Relaxed structures: Pm-3m FeNi3(110) on P6/mmm Li3N(10-10)

3 cells of FeNi3(110) on 4 of Li3N(10-10), with [001] along [1-210]; the film is strained by +3.7% and +3.0% in the plane and −3.7% along its normal. The learned potential PET-MAD placed the film on the substrate, for up to three pairs of terminations. DFT then relaxed up to 6 Å on each side of the interface, with the rest of the substrate held and the rest of the film rigid, and the same atoms of each slab alone.

The interface (15 Fe, 96 Li, 32 N and 45 Ni atoms), relaxed in r2SCAN+rVV10:
188
Lattice="3.6106 0 0 0 15.4127 0 0 0 50.4" pbc="T T F"
Li 0.003 1.922 7.445
Li 0.003 5.775 7.445
Li 0.003 9.628 7.445
Li 0.003 13.482 7.445
Li 1.809 -0.001 8.445
Li 1.809 3.852 8.445
Li 1.809 7.706 8.445
Li 1.809 11.559 8.445
N 1.805 1.925 8.498
N 1.805 5.778 8.498
N 1.805 9.631 8.498
N 1.805 13.484 8.498
Li 3.607 1.924 9.535
Li 3.607 5.777 9.535
Li 3.607 9.63 9.535
Li 3.607 13.483 9.535
Li 1.8 1.928 10.557
Li 1.8 5.781 10.557
Li 1.8 9.635 10.557
Li 1.8 13.488 10.557
Li 0.001 0.002 11.598
N 3.61 1.928 11.597
Li 0.001 3.855 11.598
N 3.61 5.781 11.597
Li 0.001 7.708 11.598
N 3.61 9.634 11.597
Li 0.001 11.561 11.598
N 3.61 13.487 11.597
Li 1.805 1.927 12.623
Li 1.805 5.78 12.623
Li 1.805 9.633 12.623
Li 1.805 13.486 12.623
Li 0 1.927 13.666
Li 0 5.78 13.666
Li 0 9.633 13.666
Li 0 13.486 13.666
Li 1.805 0 14.708
N 1.805 1.927 14.708
Li 1.805 3.853 14.708
N 1.805 5.78 14.708
Li 1.805 7.706 14.708
N 1.805 9.633 14.708
Li 1.805 11.559 14.708
N 1.805 13.486 14.708
Li 0 1.927 15.75
Li 0 5.78 15.75
Li 0 9.633 15.75
Li 0 13.486 15.75
Li 1.805 1.927 16.793
Li 1.805 5.78 16.793
Li 1.805 9.633 16.793
Li 1.805 13.486 16.793
Li 0 0 17.835
N 0 1.927 17.835
Li 0 3.853 17.835
N 0 5.78 17.835
Li 0 7.706 17.835
N 0 9.633 17.835
Li 0 11.559 17.835
N 0 13.486 17.835
Li 1.805 1.927 18.877
Li 1.805 5.78 18.877
Li 1.805 9.633 18.877
Li 1.805 13.486 18.877
Li 0 1.927 19.919
Li 0 5.78 19.919
Li 0 9.633 19.919
Li 0 13.486 19.919
Li 1.805 0 20.962
N 1.805 1.927 20.962
Li 1.805 3.853 20.962
N 1.805 5.78 20.962
Li 1.805 7.706 20.962
N 1.805 9.633 20.962
Li 1.805 11.559 20.962
N 1.805 13.486 20.962
Li 0 1.927 22.004
Li 0 5.78 22.004
Li 0 9.633 22.004
Li 0 13.486 22.004
Li 1.805 1.927 23.046
Li 1.805 5.78 23.046
Li 1.805 9.633 23.046
Li 1.805 13.486 23.046
Li 0 0 24.089
N 0 1.927 24.089
Li 0 3.853 24.089
N 0 5.78 24.089
Li 0 7.706 24.089
N 0 9.633 24.089
Li 0 11.559 24.089
N 0 13.486 24.089
Li 1.805 1.927 25.131
Li 1.805 5.78 25.131
Li 1.805 9.633 25.131
Li 1.805 13.486 25.131
Li 0 1.927 26.173
Li 0 5.78 26.173
Li 0 9.633 26.173
Li 0 13.486 26.173
Li 1.805 3.855 27.143
Li 1.805 11.566 27.142
N 1.805 1.936 27.241
N 1.805 5.77 27.181
Li 1.805 7.711 27.216
N 1.805 9.652 27.182
N 1.805 13.483 27.24
Li 1.805 0.003 27.273
Li 0 5.728 28.214
Li 0 9.719 28.214
Li 0 1.864 28.279
Li 0 13.564 28.279
Li 1.805 5.718 29.223
Li 1.805 9.682 29.222
Li 1.805 2.322 29.331
Li 1.805 13.1 29.331
Li 0 7.714 30.021
Li 0.001 0.009 30.209
N 0 5.831 30.229
N 0 9.596 30.231
N 0 2.008 30.372
Li 0 3.966 30.41
Li 3.61 11.463 30.41
N 0 13.423 30.37
Li 1.806 1.416 31.238
Li 1.806 6.04 31.241
Li 1.806 9.413 31.247
Li 1.806 14.021 31.233
Fe 0.001 2.526 32.384
Fe 0.001 12.917 32.381
Ni 0.001 5.202 32.485
Ni 0.001 10.246 32.494
Fe 0.001 7.727 32.618
Ni 0.001 0.017 32.662
Ni 1.806 3.831 33.511
Ni 1.806 11.617 33.513
Ni 1.806 1.31 33.653
Ni 1.806 6.46 33.662
Ni 1.806 8.99 33.666
Ni 1.806 14.137 33.65
Ni 0.001 2.593 34.82
Fe 0.001 5.127 34.809
Fe 0.001 10.323 34.815
Ni 0.001 12.856 34.82
Fe 0.001 0.018 34.928
Ni 0.001 7.724 34.91
Ni 1.806 3.867 36.04
Ni 1.806 11.583 36.041
Ni 1.806 1.319 36.091
Ni 1.806 6.431 36.093
Ni 1.806 9.017 36.095
Ni 1.806 14.13 36.091
Ni 0.001 0.018 37.307
Fe 0.001 2.597 37.27
Ni 0.001 5.148 37.278
Fe 0.001 7.724 37.301
Ni 0.001 10.3 37.28
Fe 0.001 12.853 37.27
Ni 1.806 1.303 38.514
Ni 1.806 3.871 38.514
Ni 1.806 6.44 38.514
Ni 1.806 9.009 38.514
Ni 1.806 11.578 38.514
Ni 1.806 14.146 38.514
Fe 0.001 0.018 39.708
Ni 0.001 2.587 39.708
Fe 0.001 5.156 39.708
Ni 0.001 7.724 39.708
Fe 0.001 10.293 39.708
Ni 0.001 12.862 39.708
Ni 1.806 1.303 40.901
Ni 1.806 3.871 40.901
Ni 1.806 6.44 40.901
Ni 1.806 9.009 40.901
Ni 1.806 11.578 40.901
Ni 1.806 14.146 40.901
Ni 0.001 0.018 42.095
Fe 0.001 2.587 42.095
Ni 0.001 5.156 42.095
Fe 0.001 7.724 42.095
Ni 0.001 10.293 42.095
Fe 0.001 12.862 42.095
Ni 1.806 1.303 43.288
Ni 1.806 3.871 43.288
Ni 1.806 6.44 43.288
Ni 1.806 9.009 43.288
Ni 1.806 11.578 43.288
Ni 1.806 14.146 43.288

The strained slab of Pm-3m FeNi3(110) alone (15 Fe and 45 Ni atoms), relaxed in r2SCAN+rVV10:
60
Lattice="3.6106 0 0 0 15.4127 0 0 0 24" pbc="T T F"
Fe 0.004 2.59 6.631
Fe 0.004 7.728 6.631
Fe 0.004 12.865 6.631
Ni 0.003 0.021 6.653
Ni 0.003 5.159 6.653
Ni 0.003 10.297 6.653
Ni 1.809 1.316 7.671
Ni 1.809 3.865 7.671
Ni 1.809 6.453 7.671
Ni 1.809 9.003 7.671
Ni 1.809 11.591 7.671
Ni 1.809 14.14 7.671
Fe 0.003 0.022 8.941
Ni 0.003 2.591 8.946
Fe 0.003 5.159 8.941
Ni 0.003 7.728 8.946
Fe 0.003 10.297 8.941
Ni 0.003 12.866 8.946
Ni 1.808 1.307 10.155
Ni 1.808 3.874 10.155
Ni 1.808 6.445 10.155
Ni 1.808 9.012 10.155
Ni 1.808 11.582 10.155
Ni 1.808 14.149 10.155
Ni 0.003 0.022 11.369
Fe 0.003 2.591 11.373
Ni 0.003 5.16 11.369
Fe 0.003 7.728 11.373
Ni 0.003 10.297 11.369
Fe 0.003 12.866 11.373
Ni 1.808 1.306 12.597
Ni 1.808 3.875 12.597
Ni 1.808 6.444 12.597
Ni 1.808 9.013 12.597
Ni 1.808 11.581 12.597
Ni 1.808 14.15 12.597
Fe 0.003 0.022 13.79
Ni 0.003 2.591 13.79
Fe 0.003 5.16 13.79
Ni 0.003 7.728 13.79
Fe 0.003 10.297 13.79
Ni 0.003 12.866 13.79
Ni 1.808 1.306 14.984
Ni 1.808 3.875 14.984
Ni 1.808 6.444 14.984
Ni 1.808 9.013 14.984
Ni 1.808 11.581 14.984
Ni 1.808 14.15 14.984
Ni 0.003 0.022 16.177
Fe 0.003 2.591 16.177
Ni 0.003 5.16 16.177
Fe 0.003 7.728 16.177
Ni 0.003 10.297 16.177
Fe 0.003 12.866 16.177
Ni 1.808 1.306 17.371
Ni 1.808 3.875 17.371
Ni 1.808 6.444 17.371
Ni 1.808 9.013 17.371
Ni 1.808 11.581 17.371
Ni 1.808 14.15 17.371

The interface (15 Fe, 96 Li, 32 N and 45 Ni atoms), relaxed in r2SCAN+rVV10:
188
Lattice="3.6106 0 0 0 15.4127 0 0 0 50.4" pbc="T T F"
Li 0.003 1.922 7.381
Li 0.003 5.775 7.381
Li 0.003 9.628 7.381
Li 0.003 13.482 7.381
Li 1.809 -0.001 8.381
N 1.805 1.925 8.434
Li 1.809 3.852 8.381
N 1.805 5.778 8.434
Li 1.809 7.706 8.381
N 1.805 9.631 8.434
Li 1.809 11.559 8.381
N 1.805 13.484 8.434
Li 3.607 1.924 9.471
Li 3.607 5.777 9.471
Li 3.607 9.63 9.471
Li 3.607 13.483 9.471
Li 1.8 1.928 10.493
Li 1.8 5.781 10.493
Li 1.8 9.635 10.493
Li 1.8 13.488 10.493
Li 0.001 0.002 11.534
N 3.61 1.928 11.533
Li 0.001 3.855 11.534
N 3.61 5.781 11.533
Li 0.001 7.708 11.534
N 3.61 9.634 11.533
Li 0.001 11.561 11.534
N 3.61 13.487 11.533
Li 1.805 1.927 12.559
Li 1.805 5.78 12.559
Li 1.805 9.633 12.559
Li 1.805 13.486 12.559
Li 0 1.927 13.602
Li 0 5.78 13.602
Li 0 9.633 13.602
Li 0 13.486 13.602
Li 1.805 0 14.644
N 1.805 1.927 14.644
Li 1.805 3.853 14.644
N 1.805 5.78 14.644
Li 1.805 7.706 14.644
N 1.805 9.633 14.644
Li 1.805 11.559 14.644
N 1.805 13.486 14.644
Li 0 1.927 15.686
Li 0 5.78 15.686
Li 0 9.633 15.686
Li 0 13.486 15.686
Li 1.805 1.927 16.729
Li 1.805 5.78 16.729
Li 1.805 9.633 16.729
Li 1.805 13.486 16.729
Li 0 0 17.771
N 0 1.927 17.771
Li 0 3.853 17.771
N 0 5.78 17.771
Li 0 7.706 17.771
N 0 9.633 17.771
Li 0 11.559 17.771
N 0 13.486 17.771
Li 1.805 1.927 18.813
Li 1.805 5.78 18.813
Li 1.805 9.633 18.813
Li 1.805 13.486 18.813
Li 0 1.927 19.855
Li 0 5.78 19.855
Li 0 9.633 19.855
Li 0 13.486 19.855
Li 1.805 0 20.898
N 1.805 1.927 20.898
Li 1.805 3.853 20.898
N 1.805 5.78 20.898
Li 1.805 7.706 20.898
N 1.805 9.633 20.898
Li 1.805 11.559 20.898
N 1.805 13.486 20.898
Li 0 1.927 21.94
Li 0 5.78 21.94
Li 0 9.633 21.94
Li 0 13.486 21.94
Li 1.805 1.927 22.982
Li 1.805 5.78 22.982
Li 1.805 9.633 22.982
Li 1.805 13.486 22.982
Li 0 0 24.025
N 0 1.927 24.025
Li 0 3.853 24.025
N 0 5.78 24.025
Li 0 7.706 24.025
N 0 9.633 24.025
Li 0 11.559 24.025
N 0 13.486 24.025
Li 1.805 1.927 25.067
Li 1.805 5.78 25.067
Li 1.805 9.633 25.067
Li 1.805 13.486 25.067
Li 0 1.927 26.109
Li 0 5.78 26.109
Li 0 9.633 26.109
Li 0 13.486 26.109
Li 1.805 0.004 27.031
N 1.805 1.919 27.121
N 1.805 5.792 27.144
Li 1.804 7.709 27.074
N 1.804 9.626 27.144
N 1.805 13.502 27.122
Li 1.805 3.854 27.182
Li 1.804 11.566 27.184
Li 3.61 1.961 28.165
Li 3.609 5.765 28.179
Li 3.608 9.652 28.178
Li 3.609 13.481 28.162
Li 1.804 1.611 29.154
Li 1.804 6.04 29.208
Li 1.802 9.391 29.209
Li 1.804 13.797 29.154
Li 3.61 3.843 29.985
Li 3.609 11.587 29.98
N 3.61 1.903 30.169
N 3.609 5.78 30.222
N 3.608 9.651 30.221
N 3.609 13.525 30.17
Li 3.609 0.007 30.337
Li 3.608 7.716 30.351
Li 1.805 2.363 31.053
Li 1.804 5.336 31.147
Li 1.804 10.1 31.147
Li 1.804 13.073 31.059
Ni 3.61 1.427 32.222
Ni 3.609 9.098 32.249
Ni 3.609 14.009 32.226
Ni 3.61 6.338 32.25
Ni 3.61 3.895 32.454
Ni 3.609 11.543 32.453
Fe 1.804 7.719 33.324
Ni 1.804 0.012 33.379
Fe 1.805 2.587 33.501
Fe 1.804 12.85 33.504
Ni 1.804 5.154 33.552
Ni 1.804 10.283 33.551
Ni 3.61 1.291 34.652
Ni 3.61 6.465 34.659
Ni 3.61 8.971 34.658
Ni 3.61 14.147 34.654
Ni 3.61 3.875 34.759
Ni 3.61 11.562 34.759
Fe 1.804 0.012 35.836
Ni 1.804 2.57 35.926
Fe 1.804 5.17 35.918
Ni 1.804 7.718 35.879
Fe 1.804 10.266 35.918
Ni 1.804 12.866 35.926
Ni 3.61 1.285 37.104
Ni 3.61 3.86 37.137
Ni 3.61 6.442 37.11
Ni 3.61 8.995 37.11
Ni 3.61 11.576 37.137
Ni 3.61 14.152 37.105
Ni 1.804 0.012 38.345
Fe 1.804 2.581 38.345
Ni 1.804 5.149 38.345
Fe 1.804 7.718 38.345
Ni 1.804 10.287 38.345
Fe 1.804 12.856 38.345
Ni 3.61 1.296 39.538
Ni 3.61 3.865 39.538
Ni 3.61 6.434 39.538
Ni 3.61 9.003 39.538
Ni 3.61 11.571 39.538
Ni 3.61 14.14 39.538
Fe 1.804 0.012 40.732
Ni 1.804 2.581 40.732
Fe 1.804 5.149 40.732
Ni 1.804 7.718 40.732
Fe 1.804 10.287 40.732
Ni 1.804 12.856 40.732
Ni 3.61 1.296 41.925
Ni 3.61 3.865 41.925
Ni 3.61 6.434 41.925
Ni 3.61 9.003 41.925
Ni 3.61 11.571 41.925
Ni 3.61 14.14 41.925
Ni 1.804 0.012 43.119
Fe 1.804 2.581 43.119
Ni 1.804 5.149 43.119
Fe 1.804 7.718 43.119
Ni 1.804 10.287 43.119
Fe 1.804 12.856 43.119

The strained slab of Pm-3m FeNi3(110) alone (15 Fe and 45 Ni atoms), relaxed in r2SCAN+rVV10:
60
Lattice="3.6106 0 0 0 15.4127 0 0 0 24" pbc="T T F"
Ni 3.609 1.313 6.633
Ni 3.609 3.848 6.633
Ni 3.609 6.451 6.633
Ni 3.609 8.986 6.633
Ni 3.609 11.588 6.633
Ni 3.609 14.123 6.633
Ni 1.804 0.012 7.735
Fe 1.804 2.581 7.698
Ni 1.804 5.15 7.735
Fe 1.804 7.718 7.698
Ni 1.804 10.287 7.735
Fe 1.804 12.856 7.698
Ni 3.609 1.293 8.968
Ni 3.609 3.869 8.968
Ni 3.609 6.431 8.968
Ni 3.609 9.006 8.968
Ni 3.609 11.568 8.968
Ni 3.609 14.144 8.968
Fe 1.804 0.012 10.16
Ni 1.804 2.581 10.17
Fe 1.804 5.15 10.16
Ni 1.804 7.718 10.17
Fe 1.804 10.287 10.16
Ni 1.804 12.856 10.17
Ni 3.609 1.295 11.377
Ni 3.609 3.867 11.377
Ni 3.609 6.433 11.377
Ni 3.609 9.005 11.377
Ni 3.609 11.57 11.377
Ni 3.609 14.142 11.377
Ni 1.804 0.012 12.597
Fe 1.804 2.581 12.597
Ni 1.804 5.15 12.597
Fe 1.804 7.719 12.597
Ni 1.804 10.288 12.597
Fe 1.804 12.856 12.597
Ni 3.609 1.297 13.79
Ni 3.609 3.866 13.79
Ni 3.609 6.434 13.79
Ni 3.609 9.003 13.79
Ni 3.609 11.572 13.79
Ni 3.609 14.141 13.79
Fe 1.804 0.012 14.984
Ni 1.804 2.581 14.984
Fe 1.804 5.15 14.984
Ni 1.804 7.719 14.984
Fe 1.804 10.288 14.984
Ni 1.804 12.856 14.984
Ni 3.609 1.297 16.177
Ni 3.609 3.866 16.177
Ni 3.609 6.434 16.177
Ni 3.609 9.003 16.177
Ni 3.609 11.572 16.177
Ni 3.609 14.141 16.177
Ni 1.804 0.012 17.371
Fe 1.804 2.581 17.371
Ni 1.804 5.15 17.371
Fe 1.804 7.719 17.371
Ni 1.804 10.288 17.371
Fe 1.804 12.856 17.371
